Relaxed surfaces of BaSiO3 (R-3m)

Miller indices refer to the conventional cell with roughly a = 5.6 Å, c = 20.2 Å. A slab's termination, or an adsorbate's site, needn't be the most stable one. Unless it was free, the lattice is the bulk crystal's, which may come from another functional.

A (10-11) slab (18 Ba, 54 O and 18 Si atoms), relaxed in r2SCAN with the first 34 atoms held:
90
Lattice="7.3872 0 0 -3.2147 10.2899 0 0 0 29.8233" pbc="T T F"
Ba 2.086 2.149 12.574
O 3.129 4.722 12.574
Ba 4.172 7.294 12.574
O -2.172 9.867 12.574
Ba 5.632 3.707 13.573
Ba 0.331 8.852 13.573
O 4.436 1.197 13.864
O -0.865 6.342 13.864
O -0.263 1.376 13.979
O 0.939 4.341 13.979
O 1.823 6.521 13.979
O 3.025 9.486 13.979
Si 2.628 4.925 14.353
Si -2.673 10.07 14.353
O 2.086 0.652 14.912
Si 5.78 0.652 14.912
O 3.129 3.224 14.912
Si 0.479 5.797 14.912
O 4.172 5.797 14.912
O -2.172 8.369 14.912
Si 3.631 1.523 15.47
Si -1.67 6.668 15.47
O 5.32 2.108 15.845
O -0.865 5.072 15.845
O 0.019 7.253 15.845
O 1.221 10.217 15.845
O 7.124 0.107 15.96
O 1.823 5.252 15.96
Ba 0.627 2.741 16.251
Ba 2.713 7.886 16.251
O 3.129 1.727 17.249
Ba 4.172 4.299 17.249
O 5.216 6.871 17.249
Ba -1.128 9.444 17.249
Ba 7.198 0.254 7.871
Ba 3.597 2.158 7.976
O -0.983 9.266 8.117
O 1.174 2.448 8.402
Ba -1.825 6.72 8.547
O 3.438 8.058 8.591
O 1.49 10.217 8.592
O 5.852 2.347 8.988
O 4.267 4.382 9.095
Si 0.298 9.283 9.068
O -0.347 4.607 9.17
O 0.854 7.701 9.265
Si 0.664 3.362 9.595
Si 2.469 7.652 9.78
Si 5.625 3.676 9.967
O 0.509 0.224 10.204
O 1.999 3.875 10.418
O 2.898 6.163 10.366
O -0.144 10.007 10.607
Si 3.553 4.584 10.751
O -1.591 7.972 10.826
O 4.307 2.971 11.034
O -0.294 3.08 10.992
Si -1.714 9.562 10.963
O 5.27 5.107 11.079
O 2.336 8.472 11.169
Ba 5.682 0.72 11.303
Ba 0.433 5.882 11.512
Ba 5.347 0.764 18.378
Ba 0.498 5.749 18.35
O 2.97 6.649 18.639
O 3.959 8.766 18.736
O 1.091 8.636 18.822
O 2.318 3.802 19.045
Si 4.653 7.091 19.045
O 0.44 1.953 19.374
O 5.248 5.456 19.43
O -1.17 7.774 19.495
Si 2.065 2.363 19.695
O 3.008 1.083 19.764
Si 2.631 8.084 19.792
O 5.588 2.876 20.015
Si 0.19 8.306 20.253
O 1.271 7.121 20.602
Si 5.479 4.397 20.654
O 3.924 7.336 20.673
O 2.41 9.483 20.706
Si -0.121 2.661 20.871
O -0.258 4.365 21.005
O 1.614 2.674 21.301
Ba -2.57 9.814 21.283
O -0.188 9.122 21.557
Ba 2.293 5.214 21.803
O 4.561 4.401 21.931
Ba 4.311 1.088 21.957
O 6.752 1.686 22.03

A (10-14) slab (9 Ba, 27 O and 9 Si atoms), relaxed in r2SCAN:
45
Lattice="5.5518 0 0 0 9.2409 0 0 0 26.1887" pbc="T T F"
O 0.063 7.484 7.358
Si 0.063 6.233 8.275
O 1.241 5.026 8.386
O 4.437 5.026 8.386
Ba 2.838 2.73 8.704
O 0.063 2.597 8.775
Si 0.063 4.121 9.357
Ba 0.063 0.009 9.497
O 2.838 0.33 9.801
O 0.063 6.7 9.863
Ba 2.839 6.473 10.096
O 1.198 3.96 10.692
O 4.476 3.958 10.691
Si 2.839 0.468 11.461
O 1.347 1.657 11.509
O 4.319 1.657 11.509
Si 0.059 2.793 11.455
O 1.665 8.339 11.83
O 4.01 8.339 11.831
Ba 0.061 6.225 12.486
O 2.837 6.139 12.865
O 0.058 3.336 13.094
Ba 2.834 3.336 13.094
Si 2.836 7.956 13.094
O 2.837 0.532 13.323
Ba 0.061 0.446 13.703
O 1.665 7.573 14.358
O 4.01 7.572 14.358
Si 0.059 3.878 14.733
O 1.347 5.014 14.68
O 4.319 5.014 14.68
Si 2.839 6.203 14.728
O 1.198 2.711 15.497
O 4.476 2.713 15.498
Ba 2.839 0.198 16.093
O 0.063 9.212 16.326
O 2.838 6.341 16.388
Ba 0.063 6.662 16.692
Si 0.063 2.55 16.832
O 0.063 4.074 17.414
Ba 2.838 3.941 17.485
O 1.241 1.645 17.803
O 4.437 1.645 17.803
Si 0.063 0.438 17.914
O 0.063 8.428 18.831

A (10-11) slab (9 Ba, 27 O and 9 Si atoms), relaxed in r2SCAN with the first 15 atoms held:
45
Lattice="5.5518 0 0 -2.7759 6.8458 0 0 0 28.8251" pbc="T T F"
Ba 2.776 2.701 12.574
O 0 2.536 12.865
O -1.176 4.959 12.981
O 1.176 4.959 12.981
Si 0 6.304 13.355
O 1.388 0.563 13.913
O 4.164 0.563 13.913
Si 0 3.986 13.913
Si 0 1.667 14.472
O -1.176 3.013 14.846
O 1.176 3.013 14.846
O 0 5.436 14.962
Ba 2.776 5.271 15.253
O 0 1.126 16.251
Ba 2.776 1.126 16.251
Ba 0 1.654 7.864
O 2.776 1.35 8.088
O 1.627 3.877 8.393
O 3.925 3.877 8.393
Si 2.776 5.113 9.048
Si 2.776 2.77 9.091
O -1.463 6.284 9.227
O 1.463 6.284 9.227
Si 2.776 0.483 9.691
O 1.597 1.859 10.07
O 3.954 1.859 10.07
O 2.776 4.327 10.506
Ba 0 4.141 10.578
O 0 6.84 11.542
Ba 0 0.067 11.609
Ba 0 3.862 17.254
O 2.776 3.715 17.633
O -1.602 6.116 17.739
O 1.602 6.116 17.739
Si 0 0.635 18.023
O 1.316 1.742 18.504
O 4.236 1.742 18.504
Si 2.776 5.171 18.739
Si 2.776 2.825 19.176
O -1.575 4.185 19.611
O 1.575 4.185 19.611
O 2.776 6.648 19.741
Ba 0 6.438 19.902
O 2.776 2.047 20.652
Ba 0 2.376 20.759

A (01-12) slab (18 Ba, 54 O and 18 Si atoms), relaxed in r2SCAN with the first 34 atoms held:
90
Lattice="7.3872 0 0 0 11.1037 0 0 0 28.7955" pbc="T T F"
O 6.344 1.388 12.232
O 6.344 4.164 12.232
O 6.344 6.94 12.232
O 6.344 9.716 12.232
Ba 1.46 2.776 12.548
Ba 1.46 8.328 12.548
O 1.148 0 12.669
O 1.148 5.552 12.669
Si 6.846 0 13.363
Si 6.846 5.552 13.363
O 2.951 1.176 14.291
O 2.951 4.375 14.291
O 2.951 6.728 14.291
O 2.951 9.927 14.291
Si 1.607 0 14.398
O 5.301 0 14.398
Ba 5.301 2.776 14.398
Si 1.607 5.552 14.398
O 5.301 5.552 14.398
Ba 5.301 8.328 14.398
O 0.263 1.176 14.504
O 0.263 4.375 14.504
O 0.263 6.728 14.504
O 0.263 9.927 14.504
Si 3.756 0 15.433
Si 3.756 5.552 15.433
O 2.067 0 16.127
O 2.067 5.552 16.127
Ba 1.755 2.776 16.248
Ba 1.755 8.328 16.248
O 4.258 1.388 16.564
O 4.258 4.164 16.564
O 4.258 6.94 16.564
O 4.258 9.716 16.564
Ba 2.392 0.001 6.944
Ba 2.972 5.552 7.567
O 3.693 2.061 7.66
O 3.694 9.046 7.658
O 0.613 1.51 8.062
O 0.614 9.596 8.062
O 1.065 4.169 8.385
O 1.066 6.936 8.384
Si 0.93 2.727 9.033
Si 0.931 8.378 9.032
Si 3.838 2.608 9.143
Si 3.84 8.498 9.14
O 4.28 4.154 9.326
O 4.281 6.951 9.32
Ba 6.657 5.553 9.597
Ba 6.832 0.001 9.672
O 2.326 2.349 9.908
O 2.328 8.756 9.905
O 4.943 1.739 10.03
O 4.945 9.366 10.026
O 7.158 2.854 10.276
O 7.16 8.25 10.276
Si 5.72 2.682 11.336
Si 5.722 8.421 11.334
Ba 3.805 5.556 11.824
Ba 3.758 11.098 11.867
O 4.231 2.891 12.028
O 4.23 8.212 12.02
Ba 6.687 5.614 16.907
Ba 6.692 10.994 16.918
O 6.496 2.683 17.034
O 6.44 8.348 17.099
Si 4.659 2.778 17.663
Si 4.755 8.336 17.709
O 3.259 8.419 18.394
O 3.09 2.708 18.552
Si 6.747 2.773 18.691
O 0.685 3.96 18.67
O 0.548 6.911 18.724
O 5.531 1.56 18.904
O 5.504 3.904 18.883
O 5.449 7.167 18.919
Si 6.841 8.211 18.903
O 5.579 9.567 18.923
Ba 3.161 10.85 18.901
Ba 3.159 5.995 19.036
O 0.807 9.373 18.97
O 0.656 1.784 19.42
Si 1.797 3.051 19.53
Si 1.32 8.732 20.558
O 7.065 8.334 20.76
Ba 6.659 10.951 20.801
O 2.063 3.771 20.887
Ba 0.026 5.752 20.86
O 2.103 7.407 20.972
O 1.722 10.147 21.205
